Relaxed structures from a DFT study of an N vacancy near the interface of Si2N2O on Si(001)

They can include metastable forms and reference structures, such as a clean host or a free molecule. Learned potentials proposed many of the starting structures, and made any amorphous part.

A periodic cell (H8N49O25Si161, charge +1), relaxed in HSE06:
243
Lattice="11.5491 0 0 0 11.5491 0 -0.0578 0.2343 28.0609" pbc="T T T"
N 11.406 0.242 0.084
O 7.455 7.452 0.099
N 3.587 3.454 0.412
Si 9.563 3.922 0.738
Si 6.581 11.514 0.684
Si 1.451 0.413 0.835
Si 5.985 7.683 0.834
Si 9.775 0.114 0.937
Si 5.182 3.765 1.012
Si 1.438 7.896 1.002
Si 10.551 7.852 1.015
Si 2.15 4.063 1.24
Si 5.862 1.829 2.135
Si 9.685 5.903 2.076
Si 6.024 9.675 2.105
Si 1.95 9.92 2.091
Si 9.551 2.06 2.239
Si 5.636 5.79 2.207
Si 9.818 9.72 2.254
Si 1.727 2.101 2.429
Si 1.97 6.052 2.401
Si 7.701 5.846 3.447
Si 3.957 9.79 3.397
Si 3.853 1.917 3.503
Si 7.67 1.991 3.61
Si 11.515 5.811 3.612
Si 7.844 9.651 3.574
Si 0.132 9.808 3.641
Si 11.391 2.065 3.732
Si 3.874 5.963 3.717
Si 7.731 0.044 4.933
Si 3.875 0.059 4.913
Si 3.87 3.895 4.868
Si 7.707 3.956 4.891
Si 7.727 7.73 4.913
Si 0.016 7.804 4.921
Si 3.902 7.928 4.935
Si 11.531 0.117 5.036
Si 11.507 3.966 5.044
Si 5.777 3.941 6.248
Si 1.953 0.085 6.303
Si 5.793 0.07 6.28
Si 1.957 3.898 6.265
Si 9.57 3.945 6.335
Si 1.951 7.8 6.277
Si 5.808 7.817 6.305
Si 9.636 7.769 6.304
Si 9.601 0.064 6.357
Si 5.783 2.019 7.622
Si 1.955 5.829 7.602
Si 5.756 5.845 7.631
Si 1.942 2.005 7.658
Si 9.593 2.01 7.678
Si 9.605 5.847 7.684
Si 1.913 9.709 7.66
Si 5.784 9.729 7.676
Si 9.593 9.686 7.694
Si -0.006 1.997 8.998
Si 3.862 2.019 9.001
Si 7.671 2.005 9.03
Si 0.025 5.791 8.972
Si 3.836 5.809 9.003
Si 7.665 5.825 9.022
Si -0.007 9.689 9.023
Si 3.842 9.711 9.021
Si 7.674 9.719 9.064
Si 0.006 7.71 10.307
Si 3.823 7.742 10.319
Si 7.646 7.753 10.35
Si -0.018 0.086 10.365
Si 3.839 0.116 10.371
Si 7.664 0.109 10.42
Si -0.003 3.893 10.395
Si 3.819 3.901 10.417
Si 7.666 3.899 10.421
Si 9.614 7.706 11.618
Si 1.907 0.142 11.724
Si 1.911 7.737 11.677
Si 5.715 7.697 11.689
Si 9.617 11.634 11.736
Si 5.724 0.102 11.781
Si 1.889 3.883 11.812
Si 5.731 3.865 11.793
Si 9.616 3.877 11.766
Si 9.62 9.618 12.94
Si 1.886 9.709 12.943
Si 9.563 5.847 13.049
Si 5.678 9.632 12.976
Si 5.734 5.799 13.11
Si 1.903 5.858 13.104
Si 9.647 1.961 13.181
Si 1.869 1.975 13.253
Si 5.706 1.988 13.252
Si 7.654 9.483 14.18
Si 3.749 9.632 14.323
Si -0.014 9.772 14.284
Si 11.473 5.981 14.38
Si 7.716 1.914 14.523
Si 3.827 5.776 14.49
Si 7.665 5.754 14.459
Si 3.762 1.946 14.693
Si 11.501 2.009 14.697
Si 7.627 11.315 15.543
Si 7.583 7.713 15.74
Si 3.729 7.751 15.737
Si 11.506 7.958 15.703
Si 11.503 4.18 15.829
Si 7.786 3.871 15.895
Si 3.763 11.381 15.869
Si 11.41 11.439 15.934
Si 3.749 3.976 16.049
Si 5.813 10.637 16.839
Si 9.526 8.184 16.947
Si 5.619 8.134 17.049
Si 1.82 7.789 17.147
Si 9.312 11.064 17.124
Si 5.828 3.66 17.175
Si 1.81 11.001 17.223
Si 9.697 4.405 17.316
Si 1.745 4.621 17.307
O 9.166 0.974 17.908
N 1.9 9.377 18.017
N 1.645 6.229 18.114
N 9.05 9.568 18.063
N 6.015 2.167 18.19
H 10.051 3.316 18.249
O 1.417 3.446 18.422
O 5.288 7.255 18.442
N 1.924 0.583 18.535
Si 9.737 6.55 18.515
Si 6.075 0.464 18.642
N 6.202 4.663 18.607
N 8.226 7.148 19.131
Si 1.686 2.125 19.289
Si 8.741 1.403 19.391
Si 6.585 3.218 19.432
Si 5.429 5.959 19.425
Si 8.266 8.848 19.503
N 4.799 11.164 19.535
Si 3.275 0.315 19.66
N 10.991 6.944 19.731
Si 1.642 9.405 19.719
N 7.384 0.456 19.815
Si 1.077 6.418 19.799
N 3.328 2.044 19.865
N 8.193 2.979 19.861
H 7.853 6.67 19.944
N 4.04 5.132 20.042
O 6.798 9.396 20.049
O 0.064 9.595 20.042
O 10.015 1.062 20.323
N 2.065 7.851 20.402
Si 4.101 3.393 20.578
N 2.494 10.638 20.633
Si 10.839 8.347 20.749
N 0.763 2.286 20.791
O 5.678 3.053 20.787
O 6.196 6.452 20.841
Si 5.429 10.046 20.763
N 9.23 8.784 20.948
N 1.308 5.138 20.951
Si 10.75 1.965 21.432
Si 2.962 5.394 21.364
Si 7.33 0.339 21.526
N 4.693 8.605 21.47
Si 8.407 3.23 21.563
O 10.025 3.421 21.644
Si 1.478 3.497 21.775
Si 3.031 8.169 21.839
N 3.152 3.767 21.908
H 7.705 4.43 21.999
N 5.818 11.27 21.986
Si 5.878 7.46 22.096
O -0.025 8.162 22.216
Si 2.369 10.919 22.302
N 8.485 10.929 22.315
N 7.914 1.766 22.385
Si 8.645 9.261 22.466
N 3.029 6.61 22.572
O 3.452 0.466 22.773
N 7.192 8.353 22.792
O 1.026 11.58 22.862
H 6.124 2.57 23.001
N 2.566 9.376 22.991
N 10.493 1.317 23.051
Si 4.992 0.551 23.253
Si 8.936 0.671 23.332
N 1.233 2.823 23.422
N 5.334 2.241 23.544
N 5.388 6.441 23.517
Si 0.487 1.285 23.738
H 6.845 8.642 23.704
Si 11.123 8.072 23.78
N 9.73 9.117 23.872
O 7.995 5.649 24.018
N 10.692 6.451 24.032
Si 3.753 6.156 24.065
N 3.524 4.462 24.425
Si 6.532 5.91 24.611
Si 4.732 3.312 24.709
Si 1.888 3.871 24.651
Si 2.172 9.464 24.651
Si 0.093 5.256 24.824
N 5.245 11.488 24.821
Si 9.363 5.803 24.85
N 0.895 8.292 24.899
N 8.454 11.543 24.891
H 1.717 10.793 24.966
N 10.188 4.315 25.104
H 4.924 10.566 25.089
O 6.146 4.329 25.208
Si 9.229 10.038 25.236
O 0.585 0.965 25.331
N 3.197 6.898 25.515
O 3.502 9.415 25.672
O 6.568 6.965 25.823
N 4.283 2.327 26.046
Si 5.424 1.025 26.104
Si 1.516 7.188 26.088
O 8.174 9.138 26.105
O 10.503 10.554 26.126
N 6.911 1.954 26.18
O 9.038 6.646 26.21
N 9.804 1.71 26.286
N 1.75 3.425 26.322
Si 8.289 0.943 26.363
N 0.537 5.881 26.406
Si 11.05 0.525 26.456
Si 9.899 3.382 26.48
Si 7.832 7.645 26.611
Si 6.942 3.567 26.703
Si 3.62 8.13 26.674
Si 3.017 2.617 27.179
N 8.47 3.929 27.289
Si 0.847 4.488 27.405
N 2.105 7.979 27.488
O 5.462 11.706 27.477
O 4.873 8.158 27.65
O 2.467 1.162 27.729
O 5.927 4.273 27.681
H 10.104 8.228 27.657
N 10.883 3.835 27.792
N 8.181 0.276 27.992

A periodic cell (H8N49O25Si161, net moment 1 μB), relaxed in HSE06:
243
Lattice="11.5491 0 0 0 11.5491 0 -0.0578 0.2343 28.0609" pbc="T T T"
O 7.4 7.436 0.08
N 11.316 0.221 0.176
N 3.523 3.347 0.431
Si 6.513 11.521 0.662
Si 9.476 3.896 0.796
Si 5.942 7.641 0.835
Si 1.368 0.363 0.903
Si 9.681 0.104 0.979
Si 5.128 3.712 0.962
Si 1.414 7.838 0.966
Si 10.515 7.815 1.016
Si 2.121 4.016 1.271
Si 5.825 1.815 2.139
Si 9.645 5.883 2.107
Si 5.973 9.658 2.077
Si 1.901 9.861 2.094
Si 5.61 5.739 2.19
Si 9.507 2.043 2.292
Si 9.761 9.685 2.256
Si 1.959 6.022 2.405
Si 1.683 2.068 2.47
Si 3.921 9.77 3.39
Si 3.825 1.905 3.513
Si 7.661 5.831 3.46
Si 7.62 1.98 3.634
Si 11.496 5.792 3.615
Si 7.787 9.629 3.567
Si 0.085 9.773 3.639
Si 3.863 5.951 3.714
Si 11.352 2.042 3.771
Si 3.853 0.042 4.911
Si 3.848 3.887 4.871
Si 7.679 3.948 4.905
Si 7.687 7.718 4.919
Si -0.009 7.781 4.927
Si 3.886 7.915 4.933
Si 7.7 11.572 4.935
Si 11.511 0.084 5.043
Si 11.487 3.958 5.058
Si 1.937 0.071 6.304
Si 5.769 0.057 6.283
Si 1.942 3.897 6.271
Si 5.752 3.941 6.256
Si 9.55 3.944 6.341
Si 1.935 7.794 6.275
Si 5.782 7.813 6.315
Si 9.61 7.759 6.301
Si 9.579 11.598 6.355
Si 5.771 2.015 7.616
Si 1.947 5.83 7.608
Si 5.741 5.845 7.639
Si 1.934 2 7.652
Si 9.586 2.004 7.67
Si 9.591 5.847 7.689
Si 1.907 9.7 7.662
Si 5.772 9.725 7.684
Si 9.583 9.677 7.695
Si -0.011 2.001 8.992
Si 3.856 2.024 8.995
Si 7.665 2.011 9.016
Si 0.017 5.799 8.975
Si 3.827 5.816 9.011
Si 7.656 5.832 9.024
Si -0.012 9.689 9.022
Si 3.835 9.714 9.026
Si 7.668 9.722 9.063
Si 0.011 7.717 10.314
Si 3.829 7.751 10.328
Si 7.651 7.76 10.35
Si -0.012 0.093 10.358
Si 3.843 0.126 10.364
Si 7.668 0.122 10.404
Si 0 3.898 10.391
Si 3.822 3.904 10.414
Si 7.668 3.903 10.411
Si 9.618 7.72 11.621
Si 9.62 0.104 11.72
Si 1.917 0.16 11.715
Si 5.73 7.718 11.692
Si 1.92 7.751 11.684
Si 5.736 0.126 11.764
Si 1.897 3.894 11.808
Si 5.74 3.877 11.786
Si 9.618 3.888 11.756
Si 9.627 9.646 12.928
Si 1.909 9.733 12.938
Si 9.575 5.856 13.043
Si 5.709 9.667 12.963
Si 5.756 5.814 13.1
Si 1.923 5.867 13.104
Si 1.891 1.989 13.25
Si 5.728 2.004 13.246
Si 9.661 1.976 13.17
Si 7.673 9.53 14.188
Si 3.788 9.677 14.303
Si -0.003 9.817 14.256
Si 11.489 5.992 14.369
Si 7.739 1.931 14.52
Si 3.86 5.798 14.484
Si 7.681 5.77 14.456
Si -0.03 2.029 14.679
Si 3.794 1.971 14.688
Si -0.03 7.995 15.649
Si 7.663 11.351 15.578
Si 7.599 7.741 15.719
Si 3.783 7.796 15.698
Si -0.007 4.189 15.819
Si 7.822 3.884 15.891
Si 3.809 11.411 15.867
Si 11.435 11.474 15.921
Si 3.819 3.997 16.045
Si 9.549 8.216 16.903
Si 5.848 10.664 16.872
Si 1.853 7.859 17.048
Si 5.653 8.154 17.049
Si 5.895 3.652 17.21
Si 1.843 11.051 17.196
Si 9.362 11.096 17.156
Si 9.736 4.416 17.302
Si 1.81 4.646 17.262
O 9.273 0.977 17.994
N 1.698 6.3 17.979
N 1.897 9.421 17.964
N 9.098 9.576 18.049
N 6.079 2.168 18.232
H 10.058 3.342 18.262
O 1.523 3.472 18.387
O 5.33 7.238 18.414
N 1.977 0.612 18.518
Si 9.772 6.576 18.451
N 6.291 4.663 18.617
Si 6.141 0.469 18.702
N 8.266 7.144 19.09
Si 1.742 2.153 19.284
Si 5.501 5.957 19.42
Si 8.819 1.414 19.474
Si 6.627 3.226 19.484
Si 8.304 8.837 19.482
Si 1.134 6.558 19.627
N 11.035 7.037 19.617
N 4.85 11.175 19.574
Si 3.319 0.321 19.666
Si 1.651 9.451 19.672
N 7.463 0.449 19.865
N 3.371 2.034 19.888
N 8.228 2.979 19.937
H 7.915 6.661 19.91
N 4.114 5.122 20.014
O 6.822 9.374 19.955
O 0.082 9.635 20.052
N 2.108 7.905 20.316
O 10.063 1.093 20.452
Si 4.105 3.39 20.616
N 2.504 10.645 20.593
N 0.768 2.388 20.735
N 1.367 5.286 20.69
Si 10.856 8.367 20.725
Si 5.501 10.002 20.747
O 5.692 3.077 20.816
O 6.263 6.464 20.826
N 9.238 8.767 20.944
Si 2.987 5.443 21.257
N 4.717 8.58 21.432
Si 10.84 2.029 21.525
Si 7.454 0.314 21.585
Si 8.426 3.226 21.648
Si 1.307 3.798 21.575
O 10.04 3.453 21.722
N 3.02 3.823 21.83
Si 3.061 8.128 21.787
N 5.964 11.155 21.986
H 7.699 4.408 22.088
Si 5.892 7.437 22.103
O -0.036 8.121 22.194
Si 2.382 10.804 22.269
N 8.661 10.944 22.347
N 8 1.747 22.47
N 3.038 6.58 22.515
Si 8.682 9.258 22.483
N 7.162 8.442 22.748
O 3.542 0.221 22.768
N 2.547 9.269 22.946
O 1.053 11.469 22.851
Si 5.08 0.381 23.213
N 10.7 1.421 23.174
Si 9.097 0.701 23.387
N 5.051 2.095 23.364
H 5.905 2.631 23.398
N 5.373 6.381 23.482
H 6.785 8.778 23.633
O 8.016 5.983 23.844
Si 11.133 8.019 23.769
Si 0.718 1.125 23.885
N 1.985 2.305 23.934
N 9.74 9.066 23.911
Si 3.74 6.019 24.024
N 10.694 6.396 24.02
Si 3.728 2.675 24.26
N 3.363 4.375 24.402
Si 6.576 5.971 24.589
Si 2.212 9.371 24.617
Si 1.752 3.798 24.78
Si 11.488 5.116 24.819
Si 9.286 5.869 24.807
N 5.391 11.429 24.805
N 0.901 8.241 24.876
H 1.809 10.713 24.936
N 8.527 11.554 24.901
N 9.979 4.319 25.136
H 5.207 10.483 25.108
O 6.57 4.497 25.26
Si 9.226 10.02 25.268
O 0.544 0.737 25.451
N 3.169 6.797 25.476
O 3.539 9.305 25.633
O 6.495 7.139 25.721
N 4.041 2.127 25.929
Si 5.372 1.051 26.05
Si 1.494 7.099 26.038
N 6.853 1.98 26.129
O 8.122 9.185 26.125
O 8.95 6.664 26.194
N 9.774 1.713 26.346
N 0.504 5.795 26.346
O 10.433 10.479 26.264
Si 8.232 0.973 26.361
N 1.635 3.379 26.457
Si 9.79 3.393 26.55
Si 10.966 0.465 26.551
Si 6.895 3.636 26.62
Si 7.754 7.687 26.582
Si 3.602 8.018 26.637
Si 2.928 2.502 27.187
N 8.379 3.872 27.418
Si 0.775 4.478 27.472
N 2.073 7.887 27.45
O 5.403 11.754 27.458
O 5.785 4.21 27.602
O 4.804 8.069 27.676
H 10.054 8.167 27.663
O 2.377 1.072 27.801
N 10.795 3.875 27.839
N 8.113 0.295 28.001

A periodic cell (H8N49O25Si161, net moment 1 μB), relaxed in HSE06:
243
Lattice="11.5491 0 0 0 11.5491 0 -0.0578 0.2343 28.0609" pbc="T T T"
O 7.409 7.421 0.079
N 11.331 0.207 0.18
N 3.523 3.392 0.548
Si 6.56 11.459 0.639
Si 9.476 3.889 0.806
Si 5.953 7.631 0.842
Si 9.711 0.097 0.992
Si 1.358 0.364 0.956
Si 5.144 3.729 1.003
Si 1.417 7.846 0.983
Si 10.521 7.814 1.034
Si 2.109 4.036 1.342
Si 5.828 1.783 2.106
Si 9.649 5.879 2.119
Si 5.992 9.641 2.093
Si 1.9 9.859 2.127
Si 5.622 5.745 2.219
Si 9.514 2.036 2.306
Si 9.775 9.682 2.278
Si 1.948 6.046 2.443
Si 1.664 2.073 2.517
Si 3.931 9.763 3.401
Si 3.832 1.894 3.504
Si 7.668 5.831 3.478
Si 7.61 1.958 3.622
Si 11.486 5.802 3.642
Si 7.798 9.617 3.585
Si 3.866 5.957 3.732
Si 0.088 9.762 3.67
Si 11.336 2.041 3.807
Si 3.855 0.04 4.914
Si 3.848 3.879 4.865
Si 7.674 3.93 4.899
Si 7.694 7.711 4.939
Si 7.7 11.565 4.941
Si 11.532 7.779 4.958
Si 3.889 7.917 4.95
Si 11.505 0.078 5.064
Si 11.479 3.961 5.078
Si 1.94 0.066 6.309
Si 1.943 3.891 6.271
Si 5.748 3.935 6.253
Si 9.537 3.939 6.348
Si 1.935 7.789 6.288
Si 5.784 7.81 6.327
Si 9.605 7.756 6.328
Si 5.768 11.6 6.287
Si 9.572 11.59 6.368
Si 5.766 2.01 7.615
Si 1.946 5.821 7.611
Si 5.737 5.836 7.64
Si 1.931 1.995 7.654
Si 9.58 1.999 7.675
Si 9.581 5.837 7.7
Si 1.904 9.698 7.669
Si 5.769 9.722 7.69
Si 9.574 9.674 7.711
Si -0.015 1.995 8.991
Si 3.852 2.018 8.995
Si 7.657 2.006 9.017
Si 0.013 5.789 8.974
Si 3.824 5.808 9.013
Si 7.645 5.824 9.03
Si -0.016 9.685 9.026
Si 3.831 9.709 9.029
Si 7.659 9.719 9.072
Si 0.004 7.709 10.309
Si 3.822 7.744 10.326
Si -0.018 0.089 10.357
Si 3.837 0.121 10.365
Si 7.659 0.119 10.407
Si -0.006 3.89 10.39
Si 3.816 3.897 10.414
Si 7.657 3.895 10.412
Si 7.638 7.754 10.35
Si 9.608 7.715 11.611
Si 9.612 0.098 11.715
Si 1.909 0.153 11.712
Si 1.912 7.744 11.678
Si 5.718 7.711 11.692
Si 5.728 0.12 11.765
Si 1.889 3.886 11.804
Si 5.731 3.869 11.785
Si 9.609 3.88 11.75
Si 9.614 9.638 12.917
Si 1.897 9.726 12.932
Si 9.562 5.851 13.029
Si 5.7 9.66 12.96
Si 5.745 5.807 13.095
Si 1.912 5.861 13.095
Si 1.88 1.982 13.244
Si 5.717 1.997 13.244
Si 9.65 1.968 13.162
Si 7.665 9.52 14.182
Si -0.018 9.806 14.244
Si 3.776 9.672 14.295
Si 7.673 5.767 14.445
Si 11.474 5.989 14.351
Si 7.73 1.921 14.512
Si 3.847 5.79 14.475
Si 3.781 1.961 14.68
Si 11.505 2.02 14.668
Si 11.5 7.985 15.638
Si 7.65 11.341 15.568
Si 7.594 7.733 15.716
Si 3.774 7.789 15.687
Si -0.031 4.184 15.796
Si 7.816 3.88 15.87
Si 3.793 11.404 15.86
Si 11.411 11.463 15.904
Si 3.8 3.988 16.032
Si 9.539 8.203 16.91
Si 5.835 10.659 16.862
Si 1.84 7.851 17.023
Si 5.643 8.155 17.034
Si 9.344 11.081 17.147
Si 5.885 3.653 17.174
Si 1.783 4.638 17.233
Si 1.816 11.036 17.171
Si 9.723 4.41 17.292
N 1.877 9.409 17.945
O 9.251 0.964 17.983
N 1.687 6.291 17.962
N 9.084 9.566 18.052
N 6.083 2.167 18.197
H 10.051 3.329 18.242
O 1.47 3.47 18.366
O 5.319 7.242 18.407
N 1.933 0.598 18.498
Si 9.759 6.562 18.459
N 6.284 4.666 18.589
Si 6.129 0.468 18.686
N 8.258 7.136 19.11
Si 1.698 2.141 19.242
Si 6.655 3.226 19.436
Si 5.509 5.962 19.4
Si 8.804 1.392 19.465
Si 8.298 8.836 19.492
Si 3.291 0.31 19.632
Si 1.137 6.555 19.604
N 11.03 6.995 19.635
Si 1.632 9.436 19.649
N 4.829 11.182 19.558
N 3.343 2.043 19.811
N 7.437 0.451 19.863
N 8.239 2.97 19.921
H 7.926 6.66 19.941
N 4.1 5.117 19.988
O 6.82 9.383 19.975
O 0.067 9.601 20.039
N 2.108 7.894 20.301
O 10.056 1.057 20.428
Si 4.127 3.392 20.457
N 1.422 5.255 20.65
N 2.475 10.637 20.564
N 0.749 2.378 20.721
O 5.685 3.079 20.744
Si 10.85 8.339 20.736
O 6.231 6.451 20.823
Si 5.488 10.022 20.75
N 9.238 8.761 20.949
Si 3.009 5.46 21.257
N 4.719 8.584 21.416
Si 10.81 1.988 21.513
Si 1.224 3.812 21.541
Si 7.416 0.313 21.59
Si 8.417 3.216 21.641
O 10.04 3.43 21.701
N 3.053 3.758 21.796
Si 3.065 8.154 21.771
N 5.912 11.186 21.986
H 7.7 4.412 22.062
Si 5.888 7.438 22.106
O -0.026 8.092 22.195
Si 2.363 10.827 22.241
N 8.619 10.934 22.347
N 7.983 1.744 22.458
N 3.055 6.595 22.495
Si 8.68 9.25 22.491
O 3.488 0.347 22.617
N 7.17 8.415 22.753
O 1.033 11.475 22.84
N 2.57 9.305 22.938
Si 5.007 0.494 23.175
N 10.658 1.392 23.155
N 4.947 2.213 23.23
Si 9.056 0.686 23.394
Si 3.457 2.995 23.352
N 5.378 6.386 23.488
H 5.714 2.716 23.66
H 6.853 8.641 23.694
N 1.881 2.388 23.81
Si 11.144 7.992 23.778
Si 0.675 1.14 23.858
O 8.033 5.95 23.856
N 9.751 9.055 23.903
Si 3.739 6.067 24.038
N 10.727 6.366 24.042
N 3.314 4.42 24.297
Si 6.59 5.963 24.603
Si 2.215 9.387 24.622
N 5.349 11.566 24.744
Si 9.311 5.839 24.818
Si 1.829 3.75 24.919
Si -0.017 5.08 24.862
N 0.923 8.23 24.869
H 1.788 10.725 24.928
N 8.52 11.539 24.912
H 5.537 10.599 24.954
N 10.003 4.297 25.152
O 6.556 4.505 25.292
Si 9.26 10.02 25.27
O 0.575 0.81 25.437
N 3.183 6.795 25.5
O 3.533 9.31 25.63
O 6.528 7.171 25.696
Si 5.351 1.079 26.111
Si 1.499 7.098 26.062
O 8.183 9.177 26.149
N 6.886 1.976 26.167
N 4.161 2.179 26.186
O 8.968 6.646 26.198
O 10.503 10.496 26.209
N 9.793 1.703 26.345
Si 8.248 0.968 26.383
N 0.518 5.792 26.39
Si 11.004 0.483 26.55
N 1.693 3.361 26.553
Si 9.793 3.382 26.568
Si 7.784 7.68 26.589
Si 6.873 3.626 26.654
Si 3.608 8.041 26.652
Si 3.02 2.489 27.293
N 8.385 3.868 27.431
O 5.558 11.565 27.378
Si 0.787 4.471 27.525
N 2.08 7.902 27.465
O 5.827 4.278 27.667
O 4.815 8.067 27.682
H 10.06 8.173 27.681
O 2.384 1.074 27.9
N 10.802 3.859 27.857
N 8.17 0.267 28.016

A periodic cell (H8N49O25Si161, charge -1), relaxed in HSE06:
243
Lattice="11.5491 0 0 0 11.5491 0 -0.0578 0.2343 28.0609" pbc="T T T"
O 7.478 7.35 0.07
N 11.33 0.19 0.18
N 3.56 3.343 0.454
Si 9.49 3.869 0.654
Si 6.53 11.501 0.663
Si 5.997 7.616 0.769
Si 1.38 0.349 0.914
Si 1.447 7.839 0.922
Si 9.696 0.084 0.978
Si 5.168 3.694 0.954
Si 10.552 7.807 0.995
Si 2.123 3.985 1.279
Si 9.67 5.851 2.033
Si 5.838 1.797 2.147
Si 6.003 9.624 2.056
Si 1.913 9.843 2.096
Si 9.501 2.054 2.238
Si 5.632 5.735 2.157
Si 9.781 9.665 2.254
Si 1.981 6.013 2.37
Si 1.703 2.052 2.487
Si 7.69 5.822 3.418
Si 3.942 9.753 3.377
Si 3.839 1.885 3.522
Si 7.64 1.973 3.623
Si 11.508 5.789 3.573
Si 7.805 9.62 3.56
Si 0.098 9.771 3.64
Si 11.343 2.049 3.744
Si 3.879 5.947 3.685
Si 3.857 3.886 4.855
Si 7.687 3.95 4.886
Si 7.703 7.702 4.901
Si -0.006 7.77 4.91
Si 3.9 7.902 4.922
Si 3.87 11.572 4.911
Si 7.713 11.567 4.928
Si 11.508 0.093 5.029
Si 11.489 3.964 5.034
Si 5.758 3.945 6.244
Si 1.939 0.072 6.292
Si 5.782 0.054 6.283
Si 1.943 3.901 6.254
Si 9.555 3.951 6.328
Si 1.939 7.788 6.261
Si 5.795 7.808 6.305
Si 9.617 7.756 6.294
Si 9.584 11.598 6.355
Si 1.932 2.004 7.641
Si 5.772 2.019 7.61
Si 1.943 5.83 7.602
Si 5.742 5.845 7.637
Si 9.584 2.011 7.663
Si 9.59 5.849 7.688
Si 1.902 9.699 7.651
Si 5.779 9.719 7.682
Si 9.583 9.675 7.693
Si -0.014 2.008 8.988
Si 3.852 2.033 8.989
Si 7.663 2.021 9.015
Si 0.014 5.806 8.977
Si 3.823 5.823 9.009
Si 7.653 5.84 9.028
Si -0.014 9.692 9.023
Si 3.831 9.718 9.018
Si 7.669 9.725 9.068
Si 0.001 7.723 10.322
Si 3.817 7.758 10.331
Si -0.021 0.101 10.358
Si 3.833 0.135 10.359
Si 7.661 0.131 10.406
Si -0.009 3.905 10.395
Si 3.813 3.913 10.414
Si 7.66 3.913 10.416
Si 7.643 7.767 10.362
Si 9.608 7.731 11.639
Si 9.61 0.116 11.727
Si 1.907 0.172 11.716
Si 5.714 7.733 11.703
Si 1.908 7.763 11.695
Si 5.724 0.141 11.764
Si 1.887 3.906 11.813
Si 5.728 3.892 11.79
Si 9.608 3.901 11.765
Si 9.61 9.663 12.943
Si 1.891 9.751 12.949
Si 5.686 9.689 12.972
Si 5.735 5.827 13.111
Si 1.905 5.878 13.117
Si 9.56 5.865 13.064
Si 9.643 1.99 13.182
Si 1.875 2.002 13.257
Si 5.71 2.019 13.25
Si 7.649 9.55 14.2
Si 3.766 9.707 14.322
Si -0.019 9.844 14.273
Si 11.474 6.006 14.395
Si 7.716 1.948 14.532
Si 3.838 5.813 14.501
Si 7.657 5.782 14.473
Si 3.775 1.99 14.697
Si 11.501 2.05 14.692
Si 7.631 11.37 15.594
Si 3.758 7.82 15.707
Si 7.564 7.761 15.728
Si 11.499 8.022 15.665
Si 7.785 3.897 15.916
Si -0.025 4.202 15.852
Si 3.78 11.442 15.895
Si 11.409 11.504 15.943
Si 3.788 4.01 16.065
Si 9.517 8.248 16.899
Si 5.818 10.679 16.896
Si 1.836 7.899 17.064
Si 5.619 8.16 17.072
Si 5.854 3.655 17.241
Si 1.81 11.115 17.24
Si 9.328 11.13 17.176
Si 9.703 4.438 17.319
Si 1.788 4.67 17.305
O 9.225 1.009 18.018
N 1.691 6.335 17.99
N 1.886 9.469 17.975
N 9.065 9.602 18.052
N 6.016 2.172 18.267
H 10.001 3.378 18.305
Si 9.746 6.609 18.442
O 5.279 7.235 18.425
O 1.498 3.526 18.457
N 1.926 0.681 18.565
N 6.222 4.666 18.646
Si 6.104 0.476 18.735
N 8.233 7.166 19.073
Si 1.675 2.218 19.39
Si 8.765 1.436 19.504
Si 6.536 3.234 19.531
Si 5.438 5.962 19.452
Si 8.272 8.854 19.487
Si 1.117 6.61 19.636
N 11.017 7.088 19.579
N 4.805 11.204 19.603
Si 3.274 0.366 19.71
Si 1.637 9.487 19.685
N 7.434 0.44 19.889
H 7.862 6.673 19.878
N 3.295 2.062 19.996
N 8.135 2.979 19.987
O 6.789 9.386 19.96
O 0.058 9.677 20.022
N 4.056 5.139 20.074
N 2.108 7.945 20.317
O 10.021 1.13 20.472
N 2.467 10.679 20.613
Si 4.009 3.421 20.727
N 1.298 5.382 20.739
Si 10.841 8.406 20.699
N 0.673 2.513 20.82
O 6.24 6.475 20.826
Si 5.471 10.017 20.767
O 5.606 3.099 20.863
N 9.221 8.775 20.931
Si 2.919 5.489 21.299
N 4.712 8.591 21.451
Si 7.445 0.277 21.614
Si 10.764 2.061 21.575
Si 8.307 3.199 21.708
Si 1.134 3.944 21.715
O 9.91 3.462 21.778
Si 3.054 8.156 21.807
N 2.882 3.89 21.892
N 5.947 11.149 22.009
Si 5.89 7.437 22.122
O -0.011 8.161 22.142
H 7.548 4.354 22.16
Si 2.358 10.836 22.29
N 8.672 10.917 22.357
N 7.959 1.702 22.516
Si 8.698 9.227 22.497
N 3.059 6.618 22.552
O 3.532 0.246 22.763
N 7.183 8.409 22.762
N 2.519 9.3 22.944
O 1.049 11.534 22.871
Si 5.062 0.407 23.224
N 10.674 1.435 23.214
Si 9.087 0.666 23.421
N 5.01 2.123 23.374
H 5.863 2.654 23.48
N 5.427 6.379 23.498
Si 11.184 7.937 23.716
H 6.851 8.676 23.688
Si 11.488 4.691 23.828
N 10.783 6.283 23.823
Si 0.729 1.182 23.92
O 8.141 5.9 23.908
N 9.774 8.989 23.897
N 1.966 2.377 24.001
Si 3.782 6.036 24.063
Si 3.692 2.7 24.301
N 3.4 4.405 24.461
Si 6.667 5.909 24.565
Si 2.183 9.348 24.621
Si 9.493 5.78 24.806
N 0.915 8.178 24.849
N 5.378 11.43 24.803
Si 1.762 3.921 24.914
N 10.11 4.161 24.896
N 8.532 11.47 24.913
H 1.73 10.669 24.961
H 5.151 10.485 25.083
O 6.519 4.418 25.187
Si 9.284 9.951 25.264
O 0.581 0.748 25.475
N 3.206 6.814 25.496
O 3.563 9.326 25.57
O 6.633 7.026 25.744
N 4.054 2.124 25.956
Si 5.372 1.036 26.059
N 6.874 1.929 26.11
Si 1.492 7.054 26.067
O 8.216 9.097 26.143
O 9.145 6.609 26.177
O 10.496 10.44 26.237
N 9.79 1.653 26.308
Si 8.25 0.922 26.353
Si 9.9 3.35 26.395
N 1.665 3.39 26.524
Si 6.929 3.597 26.544
N 0.523 5.857 26.545
Si 10.993 0.431 26.55
Si 7.899 7.58 26.581
Si 3.623 8.064 26.61
Si 2.946 2.503 27.217
N 8.459 3.898 27.219
N 2.111 8.006 27.418
Si 0.767 4.519 27.482
O 5.414 11.738 27.467
O 5.884 4.143 27.617
O 4.877 8.097 27.607
H 10.069 8.219 27.659
O 2.402 1.065 27.83
N 10.823 3.778 27.772
N 8.129 0.266 28.002
